Relaxed structures from a DFT study of an adlayer of NH2 on Si-terminated CoSi2(111)

They can include metastable forms and reference structures, such as a clean host or a free molecule. Learned potentials proposed many of the starting structures, and made any amorphous part.

A slab (Co36H2NSi72), relaxed in rev-vdW-DF2 with the first 54 atoms held:
111
Lattice="11.3475 0 0 -5.6737 9.8272 0 0 0 27.5" pbc="T T F"
Si 0 2.184 6
Si 3.783 2.184 6
Si 7.565 2.184 6
Si -1.891 5.46 6
Si 1.891 5.46 6
Si 5.674 5.46 6
Si -3.782 8.735 6
Si 0 8.735 6
Si 3.783 8.735 6
Co 1.891 1.092 6.772
Co 5.674 1.092 6.772
Co 9.456 1.092 6.772
Co 0 4.368 6.772
Co 3.783 4.368 6.772
Co 7.565 4.368 6.772
Co -1.891 7.643 6.772
Co 1.891 7.643 6.772
Co 5.674 7.643 6.772
Si 0 0 7.544
Si 3.783 0 7.544
Si 7.565 0 7.544
Si -1.891 3.276 7.544
Si 1.891 3.276 7.544
Si 5.674 3.276 7.544
Si -3.783 6.552 7.544
Si 0 6.552 7.544
Si 3.783 6.552 7.544
Si 1.891 1.092 9.088
Si 5.674 1.092 9.088
Si 9.456 1.092 9.088
Si 0 4.368 9.088
Si 3.783 4.368 9.088
Si 7.565 4.368 9.088
Si -1.891 7.643 9.088
Si 1.891 7.643 9.088
Si 5.674 7.643 9.088
Co 0 0 9.861
Co 3.783 0 9.861
Co 7.565 0 9.861
Co -1.891 3.276 9.861
Co 1.891 3.276 9.861
Co 5.674 3.276 9.861
Co -3.783 6.552 9.861
Co 0 6.552 9.861
Co 3.783 6.552 9.861
Si 0 2.184 10.633
Si 3.783 2.184 10.633
Si 7.565 2.184 10.633
Si -1.891 5.46 10.633
Si 1.891 5.46 10.633
Si 5.674 5.46 10.633
Si -3.782 8.735 10.633
Si 0 8.735 10.633
Si 3.783 8.735 10.633
Si -1.861 3.258 12.189
Si 1.917 3.273 12.195
Si 5.7 3.255 12.187
Si -3.751 6.539 12.187
Si 0.035 6.537 12.193
Si 3.807 6.537 12.184
Si -5.658 9.806 12.195
Si -1.85 9.803 12.193
Si 1.921 9.804 12.193
Co 0.024 2.17 12.941
Co 3.805 2.163 12.927
Co 7.592 2.166 12.931
Co -1.862 5.445 12.931
Co 5.701 5.444 12.923
Co -3.753 8.725 12.928
Co 1.918 5.463 12.962
Co 0.04 8.712 12.955
Co 3.792 8.71 12.962
Si 1.911 1.081 13.708
Si 5.696 1.079 13.708
Si 9.476 1.076 13.717
Si 0.023 4.359 13.717
Si 3.807 4.356 13.694
Si 7.593 4.351 13.693
Si -1.869 7.63 13.708
Si 5.696 7.628 13.694
Si 1.909 7.633 13.797
Si 3.798 2.178 15.237
Si 7.583 2.177 15.24
Si -1.877 5.447 15.24
Si 5.742 5.42 15.216
Si -3.771 8.724 15.237
Si 0.013 2.176 15.259
Si 1.924 5.468 15.274
Si 0.038 8.713 15.274
Si 3.791 8.702 15.274
Co 1.907 1.082 16.014
Co 5.673 1.085 16.009
Co 9.475 1.068 16.025
Co 7.601 4.347 16.003
Co 0.029 4.363 16.025
Co 3.811 4.367 15.989
Co -1.885 7.647 16.009
Co 5.689 7.618 15.989
Co 1.886 7.646 16.196
Si 3.778 0.002 16.692
Si 7.553 0.081 16.683
Si -1.871 3.264 16.705
Si 1.919 3.262 16.672
Si 5.688 3.272 16.681
Si -3.772 6.54 16.681
Si -0.077 6.521 16.683
Si 3.91 6.478 16.722
Si -5.648 9.81 16.672
N 2.801 7.118 17.976
H 2.275 6.451 18.547
H 3.116 7.907 18.547

A slab (Co36H2NSi72), relaxed in rev-vdW-DF2 with the first 54 atoms held:
111
Lattice="11.3475 0 0 -5.6737 9.8272 0 0 0 27.5" pbc="T T F"
Si 0 2.184 6
Si 3.783 2.184 6
Si 7.565 2.184 6
Si -1.891 5.46 6
Si 1.891 5.46 6
Si 5.674 5.46 6
Si -3.782 8.735 6
Si 0 8.735 6
Si 3.783 8.735 6
Co 1.891 1.092 6.772
Co 5.674 1.092 6.772
Co 9.456 1.092 6.772
Co 0 4.368 6.772
Co 3.783 4.368 6.772
Co 7.565 4.368 6.772
Co -1.891 7.643 6.772
Co 1.891 7.643 6.772
Co 5.674 7.643 6.772
Si 0 0 7.544
Si 3.783 0 7.544
Si 7.565 0 7.544
Si -1.891 3.276 7.544
Si 1.891 3.276 7.544
Si 5.674 3.276 7.544
Si -3.783 6.552 7.544
Si 0 6.552 7.544
Si 3.783 6.552 7.544
Si 1.891 1.092 9.088
Si 5.674 1.092 9.088
Si 9.456 1.092 9.088
Si 0 4.368 9.088
Si 3.783 4.368 9.088
Si 7.565 4.368 9.088
Si -1.891 7.643 9.088
Si 1.891 7.643 9.088
Si 5.674 7.643 9.088
Co 0 0 9.861
Co 3.783 0 9.861
Co 7.565 0 9.861
Co -1.891 3.276 9.861
Co 1.891 3.276 9.861
Co 5.674 3.276 9.861
Co -3.783 6.552 9.861
Co 0 6.552 9.861
Co 3.783 6.552 9.861
Si 0 2.184 10.633
Si 3.783 2.184 10.633
Si 7.565 2.184 10.633
Si -1.891 5.46 10.633
Si 1.891 5.46 10.633
Si 5.674 5.46 10.633
Si -3.782 8.735 10.633
Si 0 8.735 10.633
Si 3.783 8.735 10.633
Si -1.865 3.261 12.193
Si 1.923 3.258 12.189
Si 5.708 3.264 12.194
Si -3.755 6.528 12.186
Si 0.02 6.522 12.195
Si 3.821 6.523 12.196
Si -5.646 9.809 12.187
Si -1.857 9.811 12.188
Si 1.922 9.824 12.193
Co 0.026 2.169 12.93
Co 3.812 2.17 12.933
Co 1.919 5.438 12.941
Co -3.753 8.72 12.925
Co 0.034 8.717 12.925
Co 3.805 8.718 12.926
Co 7.592 2.186 12.954
Co -1.882 5.433 12.961
Co 5.715 5.436 12.963
Si 1.914 1.086 13.693
Si 5.698 1.078 13.707
Si 9.478 1.08 13.707
Si 0.019 4.354 13.716
Si 3.809 4.354 13.72
Si -1.869 7.63 13.692
Si 1.914 7.627 13.705
Si 5.699 7.632 13.693
Si 7.586 4.351 13.796
Si 0.025 2.166 15.239
Si 3.801 2.166 15.242
Si 0.019 8.714 15.235
Si 3.808 8.716 15.237
Si -3.762 8.78 15.218
Si 7.586 2.19 15.274
Si -1.894 5.449 15.274
Si 1.914 5.437 15.258
Si 5.717 5.45 15.274
Co 1.911 1.103 16.003
Co 5.7 1.059 16.009
Co 9.471 1.062 16.007
Co 0.009 4.362 16.023
Co 3.814 4.362 16.03
Co -1.885 7.637 15.987
Co 1.912 7.629 16.01
Co 5.708 7.637 15.989
Co 7.582 4.329 16.191
Si -1.814 3.2 16.677
Si 5.627 3.196 16.68
Si 1.906 3.276 16.706
Si 0.013 6.558 16.667
Si 3.799 6.558 16.675
Si -3.764 6.671 16.718
Si -5.654 9.819 16.682
Si -1.88 9.817 16.68
Si 1.907 9.798 16.686
N 7.576 5.393 17.973
H -2.933 5.266 18.547
H 6.733 5.272 18.54

A slab (Co36H8N4Si72), relaxed in rev-vdW-DF2 with the first 54 atoms held:
120
Lattice="11.3475 0 0 -5.6737 9.8272 0 0 0 27.5" pbc="T T F"
Si 0 2.184 6
Si 3.783 2.184 6
Si 7.565 2.184 6
Si -1.891 5.46 6
Si 1.891 5.46 6
Si 5.674 5.46 6
Si -3.782 8.735 6
Si 0 8.735 6
Si 3.783 8.735 6
Co 1.891 1.092 6.772
Co 5.674 1.092 6.772
Co 9.456 1.092 6.772
Co 0 4.368 6.772
Co 3.783 4.368 6.772
Co 7.565 4.368 6.772
Co -1.891 7.643 6.772
Co 1.891 7.643 6.772
Co 5.674 7.643 6.772
Si 0 0 7.544
Si 3.783 0 7.544
Si 7.565 0 7.544
Si -1.891 3.276 7.544
Si 1.891 3.276 7.544
Si 5.674 3.276 7.544
Si -3.783 6.552 7.544
Si 0 6.552 7.544
Si 3.783 6.552 7.544
Si 1.891 1.092 9.088
Si 5.674 1.092 9.088
Si 9.456 1.092 9.088
Si 0 4.368 9.088
Si 3.783 4.368 9.088
Si 7.565 4.368 9.088
Si -1.891 7.643 9.088
Si 1.891 7.643 9.088
Si 5.674 7.643 9.088
Co 0 0 9.861
Co 3.783 0 9.861
Co 7.565 0 9.861
Co -1.891 3.276 9.861
Co 1.891 3.276 9.861
Co 5.674 3.276 9.861
Co -3.783 6.552 9.861
Co 0 6.552 9.861
Co 3.783 6.552 9.861
Si 0 2.184 10.633
Si 3.783 2.184 10.633
Si 7.565 2.184 10.633
Si -1.891 5.46 10.633
Si 1.891 5.46 10.633
Si 5.674 5.46 10.633
Si -3.782 8.735 10.633
Si 0 8.735 10.633
Si 3.783 8.735 10.633
Si 7.582 0.001 12.185
Si 1.919 3.273 12.181
Si 5.688 3.285 12.185
Si 9.46 3.262 12.182
Si -3.765 6.529 12.183
Si 3.792 6.537 12.187
Si 0.009 6.55 12.186
Si -5.669 9.824 12.179
Si -1.893 9.813 12.179
Co 0.02 2.193 12.928
Co 3.813 2.168 12.947
Co -3.797 8.71 12.941
Co 0.011 8.749 12.942
Co 3.795 8.718 12.941
Co 7.563 2.186 12.965
Co -1.877 5.432 12.95
Co 1.895 5.454 12.952
Co 5.691 5.465 12.962
Si 1.906 1.081 13.67
Si 9.471 1.089 13.673
Si 0.011 4.359 13.743
Si 3.793 4.359 13.697
Si -1.886 7.635 13.663
Si 1.891 7.642 13.714
Si 5.692 1.087 13.765
Si 7.567 4.369 13.755
Si 5.66 7.635 13.758
Si 3.829 2.133 15.23
Si 0.066 2.181 15.203
Si -1.839 5.415 15.232
Si 1.868 5.45 15.241
Si -3.856 8.714 15.215
Si 3.795 8.73 15.238
Si -0.024 8.764 15.232
Si 7.552 2.18 15.257
Si 5.69 5.485 15.258
Co -1.917 7.643 15.95
Co 1.918 1.073 15.977
Co 9.475 1.111 15.961
Co 3.773 4.366 16.004
Co 1.859 7.657 16.035
Co -0.006 4.361 16.127
Co 7.547 4.402 16.117
Co 5.719 1.104 16.188
Co 5.609 7.665 16.172
Si 9.473 3.222 16.608
Si 5.618 3.33 16.613
Si -3.733 6.584 16.627
Si -0.047 6.624 16.628
Si -0.01 0.093 16.652
Si 1.985 3.207 16.676
Si 3.676 6.535 16.654
Si -1.994 9.751 16.689
Si 1.988 9.82 16.66
N 0.88 3.848 17.944
N 8.463 3.87 17.943
N 4.806 0.511 17.958
N 6.538 7.128 17.956
H 0.376 3.175 18.527
H 7.925 3.221 18.522
H 1.193 4.649 18.498
H -2.537 4.657 18.496
H 6.007 6.438 18.492
H -4.536 7.921 18.541
H -0.335 9.647 18.493
H 4.518 1.292 18.551

A slab (Co36H8N4Si72), relaxed in rev-vdW-DF2 with the first 54 atoms held:
120
Lattice="11.3475 0 0 -5.6737 9.8272 0 0 0 27.5" pbc="T T F"
Si 0 2.184 6
Si 3.783 2.184 6
Si 7.565 2.184 6
Si -1.891 5.46 6
Si 1.891 5.46 6
Si 5.674 5.46 6
Si -3.782 8.735 6
Si 0 8.735 6
Si 3.783 8.735 6
Co 1.891 1.092 6.772
Co 5.674 1.092 6.772
Co 9.456 1.092 6.772
Co 0 4.368 6.772
Co 3.783 4.368 6.772
Co 7.565 4.368 6.772
Co -1.891 7.643 6.772
Co 1.891 7.643 6.772
Co 5.674 7.643 6.772
Si 0 0 7.544
Si 3.783 0 7.544
Si 7.565 0 7.544
Si -1.891 3.276 7.544
Si 1.891 3.276 7.544
Si 5.674 3.276 7.544
Si -3.783 6.552 7.544
Si 0 6.552 7.544
Si 3.783 6.552 7.544
Si 1.891 1.092 9.088
Si 5.674 1.092 9.088
Si 9.456 1.092 9.088
Si 0 4.368 9.088
Si 3.783 4.368 9.088
Si 7.565 4.368 9.088
Si -1.891 7.643 9.088
Si 1.891 7.643 9.088
Si 5.674 7.643 9.088
Co 0 0 9.861
Co 3.783 0 9.861
Co 7.565 0 9.861
Co -1.891 3.276 9.861
Co 1.891 3.276 9.861
Co 5.674 3.276 9.861
Co -3.783 6.552 9.861
Co 0 6.552 9.861
Co 3.783 6.552 9.861
Si 0 2.184 10.633
Si 3.783 2.184 10.633
Si 7.565 2.184 10.633
Si -1.891 5.46 10.633
Si 1.891 5.46 10.633
Si 5.674 5.46 10.633
Si -3.782 8.735 10.633
Si 0 8.735 10.633
Si 3.783 8.735 10.633
Si 0 0.009 12.183
Si 1.904 3.264 12.185
Si 5.694 3.28 12.19
Si 9.46 3.256 12.183
Si -3.765 6.536 12.177
Si 0.017 6.553 12.177
Si 3.788 6.562 12.186
Si -1.897 9.818 12.178
Si 1.914 9.821 12.185
Co 3.807 2.174 12.939
Co -1.862 5.44 12.928
Co 1.898 5.449 12.939
Co -3.8 8.715 12.938
Co 0.006 8.746 12.928
Co 0 2.192 12.962
Co 7.579 2.164 12.964
Co 5.685 5.478 12.95
Co 3.8 8.747 12.98
Si 1.898 1.082 13.671
Si 5.693 1.085 13.741
Si 3.793 4.365 13.695
Si 7.573 4.364 13.682
Si -1.893 7.637 13.655
Si 1.89 7.641 13.689
Si 9.47 1.101 13.779
Si 0.016 4.365 13.75
Si 5.662 7.641 13.769
Si 3.839 2.147 15.215
Si -1.824 5.448 15.205
Si 1.883 5.447 15.23
Si 5.68 5.499 15.243
Si -3.849 8.698 15.221
Si -0.07 8.733 15.201
Si 0.007 2.21 15.255
Si 7.557 2.163 15.263
Si 3.792 8.742 15.273
Co 1.913 1.098 15.962
Co 3.789 4.355 16.003
Co 7.565 4.387 15.98
Co -1.941 7.641 15.954
Co 1.861 7.652 15.989
Co 5.703 1.089 16.123
Co 9.5 1.137 16.178
Co 0.008 4.394 16.15
Co 5.614 7.665 16.205
Si 0.082 0.072 16.644
Si 5.684 3.347 16.614
Si -1.941 3.365 16.623
Si 3.68 6.518 16.647
Si -0.051 6.647 16.645
Si 1.873 9.77 16.627
Si 2.006 3.211 16.682
Si -3.685 6.495 16.707
Si -1.99 9.769 16.653
N 4.793 0.558 17.928
N 0.916 3.865 17.946
N 8.555 0.564 17.968
N 6.526 7.087 17.969
H 4.493 1.36 18.488
H 8.236 1.367 18.515
H 0.371 3.217 18.518
H 1.231 4.668 18.495
H 6.007 6.387 18.506
H -0.391 9.699 18.508
H 3.414 9.733 18.541
H -4.526 7.862 18.567

A slab (Co36H8N4Si72), relaxed in rev-vdW-DF2 with the first 54 atoms held:
120
Lattice="11.3475 0 0 -5.6737 9.8272 0 0 0 27.5" pbc="T T F"
Si 0 2.184 6
Si 3.783 2.184 6
Si 7.565 2.184 6
Si -1.891 5.46 6
Si 1.891 5.46 6
Si 5.674 5.46 6
Si -3.782 8.735 6
Si 0 8.735 6
Si 3.783 8.735 6
Co 1.891 1.092 6.772
Co 5.674 1.092 6.772
Co 9.456 1.092 6.772
Co 0 4.368 6.772
Co 3.783 4.368 6.772
Co 7.565 4.368 6.772
Co -1.891 7.643 6.772
Co 1.891 7.643 6.772
Co 5.674 7.643 6.772
Si 0 0 7.544
Si 3.783 0 7.544
Si 7.565 0 7.544
Si -1.891 3.276 7.544
Si 1.891 3.276 7.544
Si 5.674 3.276 7.544
Si -3.783 6.552 7.544
Si 0 6.552 7.544
Si 3.783 6.552 7.544
Si 1.891 1.092 9.088
Si 5.674 1.092 9.088
Si 9.456 1.092 9.088
Si 0 4.368 9.088
Si 3.783 4.368 9.088
Si 7.565 4.368 9.088
Si -1.891 7.643 9.088
Si 1.891 7.643 9.088
Si 5.674 7.643 9.088
Co 0 0 9.861
Co 3.783 0 9.861
Co 7.565 0 9.861
Co -1.891 3.276 9.861
Co 1.891 3.276 9.861
Co 5.674 3.276 9.861
Co -3.783 6.552 9.861
Co 0 6.552 9.861
Co 3.783 6.552 9.861
Si 0 2.184 10.633
Si 3.783 2.184 10.633
Si 7.565 2.184 10.633
Si -1.891 5.46 10.633
Si 1.891 5.46 10.633
Si 5.674 5.46 10.633
Si -3.782 8.735 10.633
Si 0 8.735 10.633
Si 3.783 8.735 10.633
Si 5.68 3.25 12.181
Si -1.879 3.273 12.187
Si 1.896 3.274 12.177
Si 0.001 6.546 12.183
Si 3.812 6.549 12.179
Si -3.763 6.558 12.184
Si -5.663 9.813 12.187
Si -1.873 9.806 12.185
Si 1.897 9.825 12.19
Co 0.013 2.166 12.941
Co 3.771 2.156 12.939
Co 5.712 5.437 12.934
Co 1.909 5.476 12.923
Co 3.787 8.732 12.947
Co 7.578 2.186 12.96
Co -1.893 5.464 12.963
Co -3.762 8.738 12.96
Co 0.01 8.716 12.963
Si 3.799 4.357 13.65
Si 5.678 1.086 13.701
Si 9.464 1.088 13.731
Si 0.014 4.364 13.662
Si 5.683 7.63 13.683
Si 1.898 7.65 13.743
Si 1.882 1.079 13.755
Si 7.59 4.359 13.764
Si -1.888 7.643 13.766
Si 0.02 2.191 15.229
Si 3.699 2.175 15.215
Si 5.727 5.393 15.215
Si 1.966 5.503 15.183
Si 3.771 8.717 15.235
Si 7.55 2.208 15.254
Si -1.895 5.45 15.254
Si 0.015 8.707 15.258
Si -3.781 8.75 15.261
Co 0.048 4.386 15.948
Co 3.8 4.356 15.945
Co 5.643 1.102 16.009
Co 5.655 7.607 15.978
Co 9.456 1.095 16.067
Co -1.918 7.654 16.144
Co 1.879 7.661 16.13
Co 1.847 1.064 16.163
Co 7.624 4.374 16.187
Si 3.796 0.032 16.617
Si 7.539 0.079 16.63
Si 0.036 6.488 16.619
Si 7.498 6.601 16.631
Si 5.562 3.228 16.701
Si -1.77 3.27 16.656
Si 1.915 3.422 16.693
Si 3.871 6.468 16.677
Si 5.601 9.745 16.657
N 1.83 2.137 17.943
N 2.781 7.151 17.939
N 6.702 3.808 17.962
N -0.988 7.105 17.95
H 0.959 2.035 18.472
H 2.642 1.955 18.536
H 7.228 3.11 18.495
H -1.527 6.449 18.521
H 2.266 6.506 18.543
H -0.694 7.919 18.495
H 3.118 7.955 18.476
H 6.425 4.59 18.559

A slab (Co36H8N4Si72), relaxed in rev-vdW-DF2 with the first 54 atoms held:
120
Lattice="11.3475 0 0 -5.6737 9.8272 0 0 0 27.5" pbc="T T F"
Si 0 2.184 6
Si 3.783 2.184 6
Si 7.565 2.184 6
Si -1.891 5.46 6
Si 1.891 5.46 6
Si 5.674 5.46 6
Si -3.782 8.735 6
Si 0 8.735 6
Si 3.783 8.735 6
Co 1.891 1.092 6.772
Co 5.674 1.092 6.772
Co 9.456 1.092 6.772
Co 0 4.368 6.772
Co 3.783 4.368 6.772
Co 7.565 4.368 6.772
Co -1.891 7.643 6.772
Co 1.891 7.643 6.772
Co 5.674 7.643 6.772
Si 0 0 7.544
Si 3.783 0 7.544
Si 7.565 0 7.544
Si -1.891 3.276 7.544
Si 1.891 3.276 7.544
Si 5.674 3.276 7.544
Si -3.783 6.552 7.544
Si 0 6.552 7.544
Si 3.783 6.552 7.544
Si 1.891 1.092 9.088
Si 5.674 1.092 9.088
Si 9.456 1.092 9.088
Si 0 4.368 9.088
Si 3.783 4.368 9.088
Si 7.565 4.368 9.088
Si -1.891 7.643 9.088
Si 1.891 7.643 9.088
Si 5.674 7.643 9.088
Co 0 0 9.861
Co 3.783 0 9.861
Co 7.565 0 9.861
Co -1.891 3.276 9.861
Co 1.891 3.276 9.861
Co 5.674 3.276 9.861
Co -3.783 6.552 9.861
Co 0 6.552 9.861
Co 3.783 6.552 9.861
Si 0 2.184 10.633
Si 3.783 2.184 10.633
Si 7.565 2.184 10.633
Si -1.891 5.46 10.633
Si 1.891 5.46 10.633
Si 5.674 5.46 10.633
Si -3.782 8.735 10.633
Si 0 8.735 10.633
Si 3.783 8.735 10.633
Si 3.797 0.013 12.183
Si 1.904 3.262 12.187
Si 5.686 3.274 12.187
Si 9.449 3.257 12.181
Si 3.797 6.549 12.185
Si 7.564 6.534 12.177
Si 0.025 6.565 12.185
Si -5.661 9.814 12.175
Si 1.914 9.819 12.184
Co -0.008 2.166 12.935
Co 1.915 5.446 12.947
Co -1.877 5.455 12.911
Co -3.771 8.715 12.924
Co 3.805 2.198 12.973
Co 7.559 2.161 12.966
Co 5.669 5.455 12.967
Co 3.81 8.731 12.954
Co 0.017 8.763 12.959
Si 1.895 1.079 13.661
Si 9.443 1.082 13.74
Si 0.014 4.358 13.675
Si 7.576 4.363 13.683
Si -1.878 7.636 13.679
Si 1.904 7.64 13.686
Si 5.692 7.64 13.741
Si 5.669 1.101 13.793
Si 3.792 4.372 13.782
Si -0.065 2.156 15.207
Si 1.892 5.445 15.246
Si -1.836 5.45 15.183
Si -3.743 8.697 15.2
Si 3.857 8.727 15.233
Si -0.012 8.759 15.248
Si 3.773 2.2 15.268
Si 7.564 2.164 15.266
Si 5.669 5.482 15.259
Co 1.875 1.096 15.945
Co 0.018 4.343 15.988
Co 7.583 4.384 15.982
Co -1.868 7.63 15.997
Co 1.888 7.655 15.981
Co 9.403 1.092 16.119
Co 5.7 7.665 16.122
Co 5.601 1.135 16.212
Co 3.804 4.4 16.185
Si 0.059 0.031 16.619
Si -1.892 3.356 16.628
Si 5.736 3.357 16.631
Si 3.731 6.626 16.624
Si 1.881 9.771 16.628
Si 1.783 3.2 16.686
Si -3.661 6.496 16.686
Si -0.003 6.534 16.654
Si -1.998 9.797 16.65
N 10.307 0.567 17.94
N 6.584 7.148 17.947
N 6.543 0.548 17.978
N 2.874 3.816 17.963
H 6.866 1.337 18.541
H -0.772 1.362 18.525
H 3.415 3.144 18.513
H 2.561 4.602 18.538
H 6.043 6.486 18.509
H -4.426 7.922 18.523
H 0.341 9.704 18.542
H 4.138 9.686 18.487

A slab (Co36H12N6Si72), relaxed in rev-vdW-DF2 with the first 54 atoms held:
126
Lattice="11.3475 0 0 -5.6737 9.8272 0 0 0 27.5" pbc="T T F"
Si 0 2.184 6
Si 3.783 2.184 6
Si 7.565 2.184 6
Si -1.891 5.46 6
Si 1.891 5.46 6
Si 5.674 5.46 6
Si -3.782 8.735 6
Si 0 8.735 6
Si 3.783 8.735 6
Co 1.891 1.092 6.772
Co 5.674 1.092 6.772
Co 9.456 1.092 6.772
Co 0 4.368 6.772
Co 3.783 4.368 6.772
Co 7.565 4.368 6.772
Co -1.891 7.643 6.772
Co 1.891 7.643 6.772
Co 5.674 7.643 6.772
Si 0 0 7.544
Si 3.783 0 7.544
Si 7.565 0 7.544
Si -1.891 3.276 7.544
Si 1.891 3.276 7.544
Si 5.674 3.276 7.544
Si -3.783 6.552 7.544
Si 0 6.552 7.544
Si 3.783 6.552 7.544
Si 1.891 1.092 9.088
Si 5.674 1.092 9.088
Si 9.456 1.092 9.088
Si 0 4.368 9.088
Si 3.783 4.368 9.088
Si 7.565 4.368 9.088
Si -1.891 7.643 9.088
Si 1.891 7.643 9.088
Si 5.674 7.643 9.088
Co 0 0 9.861
Co 3.783 0 9.861
Co 7.565 0 9.861
Co -1.891 3.276 9.861
Co 1.891 3.276 9.861
Co 5.674 3.276 9.861
Co -3.783 6.552 9.861
Co 0 6.552 9.861
Co 3.783 6.552 9.861
Si 0 2.184 10.633
Si 3.783 2.184 10.633
Si 7.565 2.184 10.633
Si -1.891 5.46 10.633
Si 1.891 5.46 10.633
Si 5.674 5.46 10.633
Si -3.782 8.735 10.633
Si 0 8.735 10.633
Si 3.783 8.735 10.633
Si 1.904 3.277 12.182
Si 5.69 3.281 12.183
Si 9.46 3.26 12.184
Si -3.763 6.538 12.175
Si 0.008 6.545 12.186
Si 3.792 6.546 12.186
Si -1.882 9.812 12.182
Si 1.907 9.826 12.191
Si 5.669 9.819 12.178
Co 0.013 2.177 12.934
Co 3.807 2.168 12.93
Co 5.703 5.47 12.947
Co -3.793 8.722 12.925
Co 7.562 2.184 12.968
Co -1.88 5.432 12.96
Co 1.896 5.465 12.965
Co 0.02 8.734 12.954
Co 3.787 8.724 12.954
Si -1.887 7.636 13.647
Si 1.906 1.083 13.681
Si 9.465 1.092 13.701
Si 0.014 4.36 13.733
Si 3.795 4.365 13.656
Si 7.571 4.366 13.746
Si 5.672 7.649 13.736
Si 5.681 1.074 13.75
Si 1.891 7.642 13.754
Si 0.054 2.171 15.206
Si 3.817 2.171 15.202
Si 5.713 5.497 15.216
Si -3.81 8.738 15.203
Si 3.79 8.718 15.243
Si 7.519 2.207 15.252
Si -1.836 5.406 15.252
Si 1.855 5.468 15.265
Si -0.01 8.722 15.27
Co 3.771 4.386 15.938
Co -1.921 7.614 15.916
Co 1.918 1.092 16.004
Co 9.442 1.105 16.017
Co 5.638 1.06 16.134
Co -0.005 4.338 16.085
Co 7.515 4.385 16.121
Co 1.857 7.669 16.105
Co 5.633 7.684 16.117
Si 7.58 0.037 16.587
Si -0.006 0.093 16.629
Si 9.462 3.236 16.597
Si 3.784 6.494 16.618
Si -3.745 6.581 16.593
Si -1.965 9.736 16.63
Si 2.001 3.235 16.679
Si 5.586 3.369 16.652
Si -0.083 6.582 16.754
N 5.569 2.118 17.948
N 0.818 3.778 17.918
N 8.474 3.934 17.94
N 2.797 7.215 17.922
N 6.542 7.157 17.93
H 0.334 3.032 18.427
H -2.522 4.753 18.442
H 3.167 8.045 18.395
H 6.37 1.892 18.543
H 4.694 1.994 18.466
H 0.975 4.594 18.52
H 6.024 6.478 18.494
H 2.162 6.685 18.531
H -4.493 7.948 18.499
H 7.993 3.31 18.59
N 0.016 6.557 18.565
H 0.002 7.519 18.925
H -0.78 6.079 19

A slab (Co36H12N6Si72), relaxed in rev-vdW-DF2 with the first 54 atoms held:
126
Lattice="11.3475 0 0 -5.6737 9.8272 0 0 0 27.5" pbc="T T F"
Si 0 2.184 6
Si 3.783 2.184 6
Si 7.565 2.184 6
Si -1.891 5.46 6
Si 1.891 5.46 6
Si 5.674 5.46 6
Si -3.782 8.735 6
Si 0 8.735 6
Si 3.783 8.735 6
Co 1.891 1.092 6.772
Co 5.674 1.092 6.772
Co 9.456 1.092 6.772
Co 0 4.368 6.772
Co 3.783 4.368 6.772
Co 7.565 4.368 6.772
Co -1.891 7.643 6.772
Co 1.891 7.643 6.772
Co 5.674 7.643 6.772
Si 0 0 7.544
Si 3.783 0 7.544
Si 7.565 0 7.544
Si -1.891 3.276 7.544
Si 1.891 3.276 7.544
Si 5.674 3.276 7.544
Si -3.783 6.552 7.544
Si 0 6.552 7.544
Si 3.783 6.552 7.544
Si 1.891 1.092 9.088
Si 5.674 1.092 9.088
Si 9.456 1.092 9.088
Si 0 4.368 9.088
Si 3.783 4.368 9.088
Si 7.565 4.368 9.088
Si -1.891 7.643 9.088
Si 1.891 7.643 9.088
Si 5.674 7.643 9.088
Co 0 0 9.861
Co 3.783 0 9.861
Co 7.565 0 9.861
Co -1.891 3.276 9.861
Co 1.891 3.276 9.861
Co 5.674 3.276 9.861
Co -3.783 6.552 9.861
Co 0 6.552 9.861
Co 3.783 6.552 9.861
Si 0 2.184 10.633
Si 3.783 2.184 10.633
Si 7.565 2.184 10.633
Si -1.891 5.46 10.633
Si 1.891 5.46 10.633
Si 5.674 5.46 10.633
Si -3.782 8.735 10.633
Si 0 8.735 10.633
Si 3.783 8.735 10.633
Si -1.867 3.266 12.181
Si 1.897 3.283 12.179
Si 5.68 3.28 12.182
Si 0.006 6.539 12.18
Si 3.791 6.54 12.187
Si -3.771 6.551 12.184
Si -5.666 9.82 12.182
Si -1.889 9.815 12.178
Si 1.913 9.826 12.183
Co 3.783 2.172 12.929
Co 7.578 2.195 12.934
Co 0.023 8.73 12.93
Co 0.026 2.178 12.953
Co -1.884 5.437 12.953
Co 1.891 5.463 12.974
Co 5.693 5.464 12.952
Co -3.79 8.736 12.967
Co 3.795 8.72 12.951
Si -1.878 7.636 13.644
Si 1.905 1.089 13.742
Si 5.683 1.087 13.672
Si 9.466 1.089 13.677
Si 0.003 4.363 13.739
Si 3.786 4.363 13.675
Si 7.574 4.369 13.739
Si 1.897 7.644 13.742
Si 5.674 7.64 13.755
Si 0.068 2.166 15.23
Si 3.798 2.157 15.2
Si 7.548 2.204 15.211
Si 5.718 5.447 15.231
Si 0.04 8.697 15.226
Si 3.789 8.712 15.241
Si -1.851 5.435 15.252
Si 1.841 5.489 15.269
Si -3.801 8.761 15.255
Co -1.914 7.657 15.914
Co 5.665 1.094 15.98
Co 9.453 1.093 15.978
Co 3.767 4.384 15.968
Co 1.9 1.109 16.132
Co -0.04 4.362 16.094
Co 7.525 4.38 16.11
Co 1.87 7.68 16.107
Co 5.644 7.654 16.127
Si 7.528 0.091 16.617
Si 11.275 0.051 16.628
Si 9.446 3.22 16.592
Si 1.941 3.31 16.622
Si 5.577 3.257 16.62
Si 3.779 6.503 16.618
Si -3.718 6.579 16.605
Si -1.795 9.751 16.664
Si -0.086 6.609 16.765
N 2.847 0.662 17.946
N 0.805 3.797 17.925
N 8.406 3.82 17.934
N 6.518 7.04 17.949
N 2.796 7.229 17.924
H 3.248 1.46 18.448
H 0.315 3.048 18.422
H 6.012 6.288 18.428
H 3.175 8.052 18.401
H 7.876 3.13 18.473
H -2.638 4.592 18.53
H 0.953 4.614 18.53
H 2.168 6.694 18.535
H 2.3 0.082 18.583
N 0.017 6.581 18.575
H 6.738 7.796 18.599
H 0.066 7.539 18.942
H -0.811 6.149 19
